Relaxed structures: R-3m RbNdSe2(10-14) on P-1 Te3SeO8(001)

3 cells of RbNdSe2(10-14) on 4 of Te3SeO8(001), with [20-2-1] along [100]; the film is strained by +2.8% and −0.9% in the plane and −0.2% along its normal. The learned potential PET-MAD placed the film on the substrate, for up to three pairs of terminations. DFT then relaxed up to 6 Å on each side of the interface, with the rest of the substrate held and the rest of the film rigid, and the same atoms of each slab alone.

The interface (18 Nd, 128 O, 18 Rb, 52 Se and 48 Te atoms), relaxed in r2SCAN+rVV10:
264
Lattice="-9.6398 0 0 0.0708 -12.9231 0 0 0 53.76" pbc="T T F"
O -7.77 -11.939 7.047
O -2.95 -11.939 7.047
O -5.396 -5.478 7.047
O -0.576 -5.478 7.047
Se -6.538 -10.792 7.318
Se -1.718 -10.792 7.318
Se -8.984 -4.331 7.318
Se -4.164 -4.331 7.318
O -7.422 -9.428 7.876
O -2.602 -9.428 7.876
O -5.047 -2.966 7.876
O -0.228 -2.966 7.876
O -4.837 -7.88 8.448
O -0.017 -7.88 8.448
Te -6.431 -6.842 8.405
Te -1.611 -6.842 8.405
O -7.282 -1.418 8.448
O -2.462 -1.418 8.448
Te -8.876 -0.38 8.405
Te -4.056 -0.38 8.405
O -5.768 -11.353 8.72
O -0.948 -11.353 8.72
O -8.214 -4.891 8.72
O -3.394 -4.891 8.72
Te -8.668 -9.163 9.696
Te -3.848 -9.163 9.696
Te -6.294 -2.701 9.696
Te -1.474 -2.701 9.696
O -8.286 -12.118 9.84
O -3.466 -12.118 9.84
O -5.911 -5.656 9.84
O -1.091 -5.656 9.84
O -7.386 -7.76 9.956
O -2.566 -7.76 9.956
O -5.012 -1.298 9.956
O -0.192 -1.298 9.956
Te -6.745 -11.921 11.05
Te -1.925 -11.921 11.05
Te -9.19 -5.459 11.05
Te -4.37 -5.459 11.05
O -7.231 -10.07 11.098
O -2.411 -10.07 11.098
O -4.857 -3.609 11.098
O -0.037 -3.609 11.098
O -9.528 -8.215 11.267
O -4.709 -8.215 11.267
O -7.154 -1.753 11.267
O -2.334 -1.753 11.267
O -7.876 -12.441 12.518
O -3.056 -12.441 12.518
O -5.501 -5.98 12.518
O -0.681 -5.98 12.518
O -5.33 -10.612 12.641
O -0.511 -10.612 12.641
O -7.776 -4.151 12.641
O -2.956 -4.151 12.641
Te -5.837 -8.781 12.72
Te -1.017 -8.781 12.72
Te -8.282 -2.32 12.72
Te -3.462 -2.32 12.72
O -5.212 -12.907 13.806
O -0.392 -12.907 13.806
O -7.657 -6.445 13.806
O -2.837 -6.445 13.806
O -9.119 -8.567 13.906
O -4.299 -8.567 13.906
O -6.744 -2.106 13.906
O -1.924 -2.106 13.906
Te -8.749 -11.532 14.075
Te -3.929 -11.532 14.075
Te -6.375 -5.07 14.075
Te -1.555 -5.07 14.075
O -6.809 -9.362 15.032
O -1.989 -9.362 15.032
O -9.254 -2.901 15.032
O -4.434 -2.901 15.032
O -7.752 -12.832 15.281
O -2.932 -12.832 15.281
Te -8.602 -7.394 15.332
Te -3.782 -7.394 15.332
O -5.378 -6.37 15.281
O -0.558 -6.37 15.281
Te -6.227 -0.933 15.332
Te -1.407 -0.933 15.332
O -5.175 -11.292 15.916
O -0.355 -11.292 15.916
O -7.62 -4.831 15.916
O -2.8 -4.831 15.916
Se -6.072 -9.918 16.467
Se -1.252 -9.918 16.467
Se -8.517 -3.457 16.467
Se -3.697 -3.457 16.467
O -4.823 -8.762 16.711
O -0.003 -8.762 16.711
O -7.268 -2.301 16.711
O -2.448 -2.301 16.711
O -7.578 -7.174 18.22
O -2.758 -7.174 18.22
O -5.203 -0.713 18.22
O -0.383 -0.713 18.22
Se -8.704 -12.48 18.464
Se -3.884 -12.48 18.464
Se -6.329 -6.019 18.464
Se -1.509 -6.019 18.464
O -4.781 -11.106 19.015
O 0.039 -11.106 19.015
O -7.226 -4.644 19.015
O -2.406 -4.644 19.015
O -7.023 -9.567 19.649
O -2.203 -9.567 19.649
Te -8.619 -8.543 19.599
Te -3.799 -8.543 19.599
O -9.468 -3.105 19.649
O -4.648 -3.105 19.649
Te -6.244 -2.081 19.599
Te -1.425 -2.081 19.599
O -5.592 -6.575 19.898
O -0.772 -6.575 19.898
O -8.037 -0.113 19.898
O -3.217 -0.113 19.898
Te -6.026 -10.867 20.855
Te -1.206 -10.867 20.855
Te -8.471 -4.405 20.855
Te -3.651 -4.405 20.855
O -8.102 -7.37 21.024
O -3.282 -7.37 21.024
O -5.727 -0.908 21.024
O -0.907 -0.908 21.024
O -9.563 -9.492 21.124
O -4.744 -9.492 21.124
O -7.189 -3.03 21.124
O -2.369 -3.03 21.124
Te -6.564 -7.156 22.21
Te -1.744 -7.156 22.21
Te -9.009 -0.694 22.21
Te -4.189 -0.694 22.21
O -9.445 -11.786 22.289
O -4.625 -11.786 22.289
O -7.07 -5.325 22.289
O -2.25 -5.325 22.289
O -6.899 -9.957 22.412
O -2.079 -9.957 22.412
O -9.345 -3.496 22.412
O -4.525 -3.496 22.412
O -7.644 -7.725 23.683
O -2.842 -7.737 23.664
O -5.32 -1.214 23.665
O -0.524 -1.231 23.655
O -7.548 -12.294 23.812
O -2.697 -12.31 23.846
O -5.116 -5.871 23.808
O -0.344 -5.892 23.802
Te -3.164 -10.451 23.902
Te -8.01 -10.436 23.881
Te -0.839 -4.054 23.856
Te -5.657 -4.05 23.874
O -7.49 -1.732 24.878
O -6.435 -10.213 25.038
O -1.583 -10.241 25.046
O -0.091 -8.198 25.035
O -2.678 -1.738 24.96
O -4.93 -8.126 25.071
O -8.959 -3.835 25.061
O -4.192 -3.795 25.157
Te -6.265 -0.287 25.183
Te -1.397 -0.316 25.228
Te -8.49 -6.758 25.265
Te -3.621 -6.715 25.265
O -6.698 -4.76 26.115
O -4.096 -10.816 26.184
O -1.836 -4.672 26.191
O -8.81 -10.758 26.326
O -0.48 -1.689 26.427
O -5.295 -1.55 26.427
Te -5.857 -9.089 26.487
Te -1.067 -9.108 26.519
O -7.401 -7.954 26.496
O -2.643 -8.021 26.465
Te -8.457 -2.599 26.456
Te -3.69 -2.503 26.504
O -7.77 -0.161 26.791
O -2.849 -0.112 26.838
O -0.056 -6.499 27.08
O -4.695 -6.295 27.056
Se -8.214 -11.677 27.645
Se -3.413 -11.573 27.577
Se -5.954 -5.209 27.574
Se -1.032 -5.163 27.585
O -1.912 -10.774 27.738
O -9.534 -3.921 27.834
O -6.679 -11.02 27.974
O -5.233 -3.72 27.988
Se -3.946 -9.376 30.029
Se -3.874 -0.766 30.125
Rb -1.039 -7.308 30.343
Rb -1.012 -2.895 30.347
Rb -1.004 -11.578 30.391
Nd -5.875 -11.513 30.397
Nd -5.721 -2.991 30.442
Se -3.786 -5.204 30.475
Se -7.909 -0.84 30.475
Se -7.968 -9.351 30.601
Se -7.871 -5.105 30.612
Nd -5.826 -7.232 30.699
Se -5.901 -11.533 33.339
Se -5.921 -2.921 33.391
Rb -3.131 -9.407 33.501
Se -5.921 -7.266 33.509
Nd -7.991 -0.79 33.513
Rb -3.197 -0.788 33.524
Nd -8.012 -9.419 33.558
Nd -8.005 -5.064 33.559
Se -0.388 -11.585 33.734
Se -0.41 -7.244 33.74
Rb -3.149 -5.069 33.666
Se -0.415 -2.928 33.731
Se -7.934 -9.375 36.526
Se -7.957 -5.068 36.526
Se -7.981 -0.76 36.526
Rb -5.2 -11.581 36.72
Nd -0.379 -11.578 36.721
Rb -5.224 -7.274 36.72
Nd -0.402 -7.27 36.721
Rb -5.247 -2.966 36.72
Nd -0.426 -2.963 36.721
Se -2.492 -9.477 36.914
Se -2.515 -5.17 36.914
Se -2.539 -0.862 36.914
Se -0.35 -11.529 39.697
Se -0.374 -7.221 39.697
Se -0.398 -2.914 39.697
Rb -7.28 -9.427 39.891
Nd -2.459 -9.424 39.892
Rb -7.304 -5.12 39.891
Nd -2.482 -5.117 39.892
Rb -7.327 -0.812 39.891
Nd -2.506 -0.809 39.892
Se -4.548 -11.631 40.084
Se -4.572 -7.324 40.084
Se -4.595 -3.016 40.084
Se -2.498 -9.448 42.95
Se -2.521 -5.14 42.95
Se -2.545 -0.832 42.95
Rb -9.437 -11.602 43.114
Nd -4.562 -11.609 43.138
Rb -9.461 -7.295 43.114
Nd -4.585 -7.301 43.138
Rb -9.484 -2.987 43.114
Nd -4.609 -2.993 43.138
Se -6.708 -9.459 43.213
Se -6.732 -5.151 43.213
Se -6.755 -0.843 43.213
Se -4.739 -11.61 46.129
Nd -6.881 -9.461 46.124
Se -4.762 -7.302 46.129
Nd -6.905 -5.153 46.124
Se -4.786 -2.994 46.129
Nd -6.928 -0.845 46.124
Rb -1.962 -9.462 46.434
Rb -1.986 -5.154 46.434
Rb -2.009 -0.846 46.434
Se -8.821 -11.619 46.488
Se -8.844 -7.311 46.488
Se -8.868 -3.003 46.488

The strained slab of R-3m RbNdSe2(10-14) alone (18 Nd, 18 Rb and 36 Se atoms), relaxed in r2SCAN+rVV10:
72
Lattice="-9.6398 0 0 0.0708 -12.9231 0 0 0 30.24" pbc="T T F"
Rb -1.06 -11.502 7.019
Se -3.901 -9.339 7.038
Rb -1.085 -7.194 7.02
Se -3.925 -5.031 7.039
Rb -1.11 -2.887 7.025
Se -3.949 -0.724 7.038
Nd -5.809 -11.501 7.441
Se -7.917 -9.355 7.382
Nd -5.832 -7.194 7.441
Se -7.94 -5.047 7.382
Nd -5.856 -2.886 7.441
Se -7.964 -0.739 7.382
Se -5.972 -11.5 10.277
Nd -8.09 -9.354 10.346
Se -5.995 -7.193 10.277
Nd -8.113 -5.047 10.346
Se -6.019 -2.885 10.277
Nd -8.136 -0.738 10.346
Rb -3.194 -9.358 10.363
Rb -3.218 -5.051 10.364
Rb -3.24 -0.744 10.361
Se -0.472 -11.517 10.528
Se -0.496 -7.209 10.528
Se -0.519 -2.902 10.528
Se -8.059 -9.332 13.34
Se -8.083 -5.024 13.34
Se -8.107 -0.716 13.34
Rb -5.326 -11.538 13.534
Nd -0.504 -11.534 13.535
Rb -5.35 -7.23 13.534
Nd -0.528 -7.227 13.535
Rb -5.373 -2.922 13.534
Nd -0.551 -2.919 13.535
Se -2.618 -9.434 13.728
Se -2.641 -5.126 13.728
Se -2.665 -0.818 13.728
Se -0.476 -11.486 16.511
Se -0.5 -7.178 16.511
Se -0.523 -2.87 16.511
Rb -7.406 -9.384 16.705
Nd -2.584 -9.381 16.706
Rb -7.429 -5.076 16.705
Nd -2.608 -5.073 16.706
Rb -7.453 -0.768 16.705
Nd -2.631 -0.765 16.706
Se -4.674 -11.588 16.898
Se -4.697 -7.28 16.898
Se -4.721 -2.972 16.898
Se -2.623 -9.404 19.765
Se -2.647 -5.096 19.765
Se -2.671 -0.788 19.765
Rb -9.563 -11.559 19.928
Rb -9.586 -7.251 19.928
Rb -9.61 -2.943 19.928
Nd -4.688 -11.565 19.952
Se -6.834 -9.415 20.027
Nd -4.711 -7.257 19.952
Se -6.857 -5.107 20.027
Nd -4.735 -2.95 19.952
Se -6.881 -0.8 20.027
Se -4.865 -11.566 22.943
Nd -7.007 -9.417 22.938
Se -4.888 -7.259 22.943
Nd -7.03 -5.109 22.938
Se -4.912 -2.951 22.943
Nd -7.054 -0.802 22.938
Rb -2.088 -9.418 23.248
Rb -2.111 -5.11 23.248
Rb -2.135 -0.803 23.248
Se -8.946 -11.575 23.302
Se -8.97 -7.268 23.302
Se -8.994 -2.96 23.302
